Relaxed crystal structures

K2Ti6O13 (C2/m), relaxed in HSEsol:
{"group": "C2/m", "cell": {"a": 15.494, "b": 3.753, "c": 9.034, "beta": 99.79}, "sites": [["K", "4i", 0.4546, 0, 0.2462], ["Ti", "4i", 0.1145, 0, 0.0964], ["Ti", "4i", 0.1712, 0, 0.4373], ["Ti", "4i", 0.2323, 0, 0.7764], ["O", "2a", 0, 0, 0], ["O", "4i", 0.078, 0, 0.2909], ["O", "4i", 0.1351, 0, 0.616], ["O", "4i", 0.1673, 0, 0.9158], ["O", "4i", 0.2385, 0, 0.2408], ["O", "4i", 0.2963, 0, 0.5717], ["O", "4i", 0.3579, 0, 0.887]]}
